Relaxed structures from a DFT study of TiCl3 adsorbed on Al-terminated Al3Ti(110)

They can include metastable forms and reference structures, such as a clean host or a free molecule. Learned potentials proposed many of the starting structures, and made any amorphous part.

A slab (Al66Cl3Ti19, net moment 0.6 μB), relaxed in rev-vdW-DF2 with the first 48 atoms held:
88
Lattice="10.842 0 0 -2.7105 12.9145 0 0 0 25" pbc="T T F"
Al 1.355 2.152 6
Al 4.066 2.152 6
Al 6.776 2.152 6
Al 9.487 2.152 6
Al -1.355 6.457 6
Al 1.355 6.457 6
Al 4.066 6.457 6
Al 6.776 6.457 6
Al -1.355 10.762 6
Al 1.355 10.762 6
Al 4.066 10.762 6
Al 6.776 10.762 6
Al 0 0 7.355
Ti 2.711 0 7.355
Al 5.421 0 7.355
Ti 8.132 0 7.355
Ti 0 4.305 7.355
Al 2.71 4.305 7.355
Ti 5.421 4.305 7.355
Al 8.132 4.305 7.355
Al 0 8.61 7.355
Ti 2.711 8.61 7.355
Al 5.421 8.61 7.355
Ti 8.131 8.61 7.355
Al 1.355 2.152 8.71
Al 4.066 2.152 8.71
Al 6.776 2.152 8.71
Al 9.487 2.152 8.71
Al -1.355 6.457 8.71
Al 1.355 6.457 8.71
Al 4.066 6.457 8.71
Al 6.776 6.457 8.71
Al -1.355 10.762 8.71
Al 1.355 10.762 8.71
Al 4.066 10.762 8.71
Al 6.776 10.762 8.71
Ti 0 0 10.066
Al 2.711 0 10.066
Ti 5.421 0 10.066
Al 8.132 0 10.066
Al 0 4.305 10.066
Ti 2.71 4.305 10.066
Al 5.421 4.305 10.066
Ti 8.132 4.305 10.066
Ti 0 8.61 10.066
Al 2.711 8.61 10.066
Ti 5.421 8.61 10.066
Al 8.131 8.61 10.066
Al 4.068 2.15 11.374
Al 1.359 2.154 11.41
Al 6.772 2.151 11.377
Al 9.483 2.154 11.391
Al -1.355 6.462 11.41
Al 1.355 6.464 11.403
Al 4.067 6.458 11.386
Al 6.774 6.458 11.398
Al -1.355 10.763 11.41
Al 1.353 10.756 11.41
Al 4.067 10.76 11.41
Al 6.778 10.766 11.411
Ti 2.712 0.018 12.779
Ti 8.127 0.018 12.782
Ti 0.002 4.3 12.816
Ti 5.419 4.303 12.77
Ti 2.716 8.592 12.782
Ti 8.132 8.607 12.783
Al 8.115 4.291 12.9
Al 0.001 0.022 13.005
Al 2.715 4.313 12.952
Al -0.001 8.588 12.977
Al 5.428 8.629 12.957
Al 2.708 12.882 12.952
Al 4.096 2.14 14.005
Al 6.741 2.144 14.012
Al 4.102 6.47 14.026
Al 9.432 2.143 14.095
Al 1.387 6.512 14.143
Al 6.77 6.452 14.054
Al 9.446 6.457 14.072
Al -1.349 10.767 14.065
Al 1.352 10.755 14.067
Al 4.065 10.761 14.068
Al 6.776 10.769 14.068
Al 1.389 2.124 14.162
Ti 0.008 4.29 15.483
Cl 9.043 3.123 16.379
Cl 1.589 2.693 16.453
Cl 1.229 6.115 16.484

A slab (Al66Cl3Ti19, net moment 0.5 μB), relaxed in rev-vdW-DF2 with the first 48 atoms held:
88
Lattice="10.842 0 0 -2.7105 12.9145 0 0 0 25" pbc="T T F"
Al 1.355 2.152 6
Al 4.066 2.152 6
Al 6.776 2.152 6
Al 9.487 2.152 6
Al -1.355 6.457 6
Al 1.355 6.457 6
Al 4.066 6.457 6
Al 6.776 6.457 6
Al -1.355 10.762 6
Al 1.355 10.762 6
Al 4.066 10.762 6
Al 6.776 10.762 6
Al 0 0 7.355
Ti 2.711 0 7.355
Al 5.421 0 7.355
Ti 8.132 0 7.355
Ti 0 4.305 7.355
Al 2.71 4.305 7.355
Ti 5.421 4.305 7.355
Al 8.132 4.305 7.355
Al 0 8.61 7.355
Ti 2.711 8.61 7.355
Al 5.421 8.61 7.355
Ti 8.131 8.61 7.355
Al 1.355 2.152 8.71
Al 4.066 2.152 8.71
Al 6.776 2.152 8.71
Al 9.487 2.152 8.71
Al -1.355 6.457 8.71
Al 1.355 6.457 8.71
Al 4.066 6.457 8.71
Al 6.776 6.457 8.71
Al -1.355 10.762 8.71
Al 1.355 10.762 8.71
Al 4.066 10.762 8.71
Al 6.776 10.762 8.71
Ti 0 0 10.066
Al 2.711 0 10.066
Ti 5.421 0 10.066
Al 8.132 0 10.066
Al 0 4.305 10.066
Ti 2.71 4.305 10.066
Al 5.421 4.305 10.066
Ti 8.132 4.305 10.066
Ti 0 8.61 10.066
Al 2.711 8.61 10.066
Ti 5.421 8.61 10.066
Al 8.131 8.61 10.066
Al 1.353 2.148 11.407
Al 4.066 2.151 11.409
Al 6.777 2.156 11.412
Al 9.487 2.151 11.414
Al -1.351 6.458 11.391
Al 1.36 6.455 11.375
Al 4.064 6.455 11.376
Al 6.773 6.457 11.41
Al -1.355 10.767 11.409
Al 1.357 10.762 11.4
Al 4.064 10.763 11.386
Al 6.776 10.768 11.402
Ti 0.005 4.319 12.781
Ti 5.418 4.326 12.78
Ti 2.713 8.606 12.77
Ti 8.13 8.605 12.818
Ti 0 12.907 12.784
Ti 5.416 12.901 12.781
Al 2.711 4.277 12.945
Al 0.016 8.596 12.902
Al 5.415 0.02 12.96
Al 8.132 4.322 13.012
Al 5.416 8.616 12.951
Al 8.132 12.893 12.974
Al 1.389 6.448 14.011
Al 4.036 6.446 14.006
Al 4.03 10.775 14.025
Al 9.485 2.144 14.07
Al 1.347 2.156 14.064
Al 4.072 2.161 14.068
Al 6.779 2.153 14.068
Al -1.3 6.446 14.096
Al -1.312 10.763 14.07
Al 1.364 10.757 14.057
Al 6.744 10.818 14.141
Al 6.744 6.429 14.161
Ti 8.124 8.593 15.483
Cl -0.915 7.416 16.381
Cl 6.541 7.001 16.451
Cl 6.912 10.424 16.482

A slab (Al66Cl3Ti19, net moment 0.5 μB), relaxed in rev-vdW-DF2 with the first 48 atoms held:
88
Lattice="10.842 0 0 -2.7105 12.9145 0 0 0 25" pbc="T T F"
Al 1.355 2.152 6
Al 4.066 2.152 6
Al 6.776 2.152 6
Al 9.487 2.152 6
Al -1.355 6.457 6
Al 1.355 6.457 6
Al 4.066 6.457 6
Al 6.776 6.457 6
Al -1.355 10.762 6
Al 1.355 10.762 6
Al 4.066 10.762 6
Al 6.776 10.762 6
Al 0 0 7.355
Ti 2.711 0 7.355
Al 5.421 0 7.355
Ti 8.132 0 7.355
Ti 0 4.305 7.355
Al 2.71 4.305 7.355
Ti 5.421 4.305 7.355
Al 8.132 4.305 7.355
Al 0 8.61 7.355
Ti 2.711 8.61 7.355
Al 5.421 8.61 7.355
Ti 8.131 8.61 7.355
Al 1.355 2.152 8.71
Al 4.066 2.152 8.71
Al 6.776 2.152 8.71
Al 9.487 2.152 8.71
Al -1.355 6.457 8.71
Al 1.355 6.457 8.71
Al 4.066 6.457 8.71
Al 6.776 6.457 8.71
Al -1.355 10.762 8.71
Al 1.355 10.762 8.71
Al 4.066 10.762 8.71
Al 6.776 10.762 8.71
Ti 0 0 10.066
Al 2.711 0 10.066
Ti 5.421 0 10.066
Al 8.132 0 10.066
Al 0 4.305 10.066
Ti 2.71 4.305 10.066
Al 5.421 4.305 10.066
Ti 8.132 4.305 10.066
Ti 0 8.61 10.066
Al 2.711 8.61 10.066
Ti 5.421 8.61 10.066
Al 8.131 8.61 10.066
Al 1.359 2.153 11.415
Al 4.07 2.151 11.413
Al 6.777 2.15 11.405
Al 9.488 2.154 11.408
Al 6.783 6.448 11.398
Al -1.353 6.456 11.392
Al 1.348 6.462 11.384
Al 4.061 6.45 11.425
Al -1.352 10.762 11.393
Al 1.35 10.759 11.382
Al 4.061 10.769 11.424
Al 6.783 10.773 11.399
Ti 8.14 0.007 12.762
Ti 0.006 4.309 12.777
Ti 5.43 4.296 12.762
Ti 2.701 8.612 12.768
Al 5.402 8.61 12.842
Ti 8.117 8.608 12.79
Ti 0.005 12.912 12.777
Al 0.008 0.027 12.957
Al 5.431 0.001 12.992
Al 2.722 4.303 12.995
Al 8.14 4.279 12.954
Al -0.014 8.609 12.95
Al -1.351 6.439 14.036
Al 6.774 6.43 14.029
Al 1.351 6.466 14.015
Al -1.354 10.781 14.037
Al 1.347 10.754 14.014
Al 6.775 10.789 14.029
Al 9.497 2.147 14.068
Al 1.363 2.15 14.075
Al 4.069 2.163 14.071
Al 6.781 2.151 14.064
Al 4.087 6.442 14.187
Al 4.089 10.776 14.187
Ti 5.599 8.611 15.578
Cl 4.118 6.911 16.505
Cl 4.107 10.303 16.503
Cl 7.399 8.626 16.886

A slab (Al66Cl3Ti19, net moment 0.5 μB), relaxed in rev-vdW-DF2 with the first 48 atoms held:
88
Lattice="10.842 0 0 -2.7105 12.9145 0 0 0 25" pbc="T T F"
Al 1.355 2.152 6
Al 4.066 2.152 6
Al 6.776 2.152 6
Al 9.487 2.152 6
Al -1.355 6.457 6
Al 1.355 6.457 6
Al 4.066 6.457 6
Al 6.776 6.457 6
Al -1.355 10.762 6
Al 1.355 10.762 6
Al 4.066 10.762 6
Al 6.776 10.762 6
Al 0 0 7.355
Ti 2.711 0 7.355
Al 5.421 0 7.355
Ti 8.132 0 7.355
Ti 0 4.305 7.355
Al 2.71 4.305 7.355
Ti 5.421 4.305 7.355
Al 8.132 4.305 7.355
Al 0 8.61 7.355
Ti 2.711 8.61 7.355
Al 5.421 8.61 7.355
Ti 8.131 8.61 7.355
Al 1.355 2.152 8.71
Al 4.066 2.152 8.71
Al 6.776 2.152 8.71
Al 9.487 2.152 8.71
Al -1.355 6.457 8.71
Al 1.355 6.457 8.71
Al 4.066 6.457 8.71
Al 6.776 6.457 8.71
Al -1.355 10.762 8.71
Al 1.355 10.762 8.71
Al 4.066 10.762 8.71
Al 6.776 10.762 8.71
Ti 0 0 10.066
Al 2.711 0 10.066
Ti 5.421 0 10.066
Al 8.132 0 10.066
Al 0 4.305 10.066
Ti 2.71 4.305 10.066
Al 5.421 4.305 10.066
Ti 8.132 4.305 10.066
Ti 0 8.61 10.066
Al 2.711 8.61 10.066
Ti 5.421 8.61 10.066
Al 8.131 8.61 10.066
Al 1.35 2.149 11.382
Al 4.061 2.159 11.424
Al 6.783 2.163 11.399
Al 9.49 2.153 11.393
Al -1.351 6.458 11.415
Al 1.359 6.456 11.413
Al 4.066 6.455 11.405
Al 6.778 6.459 11.408
Al -1.362 10.766 11.385
Al 1.351 10.755 11.425
Al 4.073 10.752 11.398
Al 6.779 10.761 11.392
Ti 2.701 0.002 12.768
Al 5.402 0 12.842
Ti 0.005 4.303 12.777
Ti 5.43 4.312 12.762
Ti 2.719 8.601 12.762
Ti 8.138 8.614 12.777
Ti 5.407 12.913 12.79
Al 10.829 0 12.95
Al 2.721 4.306 12.992
Al 8.139 4.332 12.957
Al 0.011 8.608 12.995
Al 5.43 8.584 12.954
Al 1.347 2.144 14.014
Al 6.775 2.179 14.029
Al 9.488 2.171 14.037
Al 4.064 10.735 14.029
Al 6.78 10.744 14.036
Al -1.359 10.771 14.016
Al -1.348 6.455 14.075
Al 1.358 6.467 14.071
Al 4.071 6.456 14.064
Al 6.786 6.452 14.067
Al 4.089 2.167 14.187
Al 1.377 10.747 14.187
Ti 5.598 0.001 15.577
Cl 4.106 1.692 16.503
Cl 1.409 11.214 16.505
Cl 7.401 0.015 16.883
